Relaxed structures: Fm-3m Au(100) on P4/nmm AcOBr(001)

2 cells of Au(100) on 1 of AcOBr(001), with [010] along [100]; the film is strained by +4.5% and +4.5% in the plane and −8.1% along its normal. The learned potential PET-MAD placed the film on the substrate, for up to three pairs of terminations. DFT then relaxed up to 6 Å on each side of the interface, with the rest of the substrate held and the rest of the film rigid, and the same atoms of each slab alone.

The interface (6 Ac, 12 Au, 6 Br and 6 O atoms), relaxed in r2SCAN+rVV10:
30
Lattice="4.2947 0 0 0 4.2947 0 0 0 46.08" pbc="T T F"
Br 2.14 0.006 6.848
Ac 0.003 2.153 8.405
O 0.008 0.003 9.633
O 2.153 2.152 9.632
Ac 2.152 0.003 10.876
Br 0 2.147 12.336
Br 2.147 0 14.357
Ac 0 2.147 15.848
O 0 0 17.095
O 2.147 2.147 17.095
Ac 2.147 0 18.342
Br 0 2.147 19.833
Br 2.147 0 21.854
Ac 4.294 2.15 23.337
O 4.294 0.003 24.579
O 2.146 2.15 24.579
Ac 2.146 0.003 25.825
Br 4.293 2.152 27.263
Au 3.107 1.017 29.816
Au 1.163 3.355 29.814
Au 1.009 1.161 31.677
Au 3.261 3.212 31.676
Au 3.192 1.098 33.552
Au 1.078 3.277 33.552
Au 1.062 1.114 35.461
Au 3.209 3.261 35.461
Au 3.208 1.112 37.378
Au 1.061 3.259 37.378
Au 1.062 1.113 39.246
Au 3.21 3.26 39.246

The slab of P4/nmm AcOBr(001) alone (6 Ac, 6 Br and 6 O atoms), relaxed in r2SCAN+rVV10:
18
Lattice="4.2947 0 0 0 4.2947 0 0 0 33.6" pbc="T T F"
Br 2.14 0.006 6.551
Ac 0.003 2.153 8.108
O 0.008 0.003 9.335
O 2.153 2.152 9.335
Ac 2.152 0.003 10.579
Br 0 2.147 12.039
Br 2.147 0 14.06
Ac 0 2.147 15.551
O 0 0 16.798
O 2.147 2.147 16.798
Ac 2.147 0 18.045
Br 0 2.147 19.536
Br 2.147 0 21.557
Ac 0.001 2.148 23.041
O 0.003 0 24.28
O 2.15 2.147 24.28
Ac 2.15 0 25.526
Br 0.002 2.146 27.092

The strained slab of Fm-3m Au(100) alone (12 Au atoms), relaxed in r2SCAN+rVV10:
12
Lattice="4.2947 0 0 0 4.2947 0 0 0 23.04" pbc="T T F"
Au 3.204 1.119 6.829
Au 1.062 3.269 6.829
Au 1.057 1.121 8.692
Au 3.208 3.266 8.692
Au 3.206 1.12 10.561
Au 1.06 3.268 10.561
Au 1.059 1.12 12.474
Au 3.206 3.267 12.474
Au 3.205 1.118 14.391
Au 1.058 3.265 14.391
Au 1.06 1.118 16.259
Au 3.207 3.266 16.259
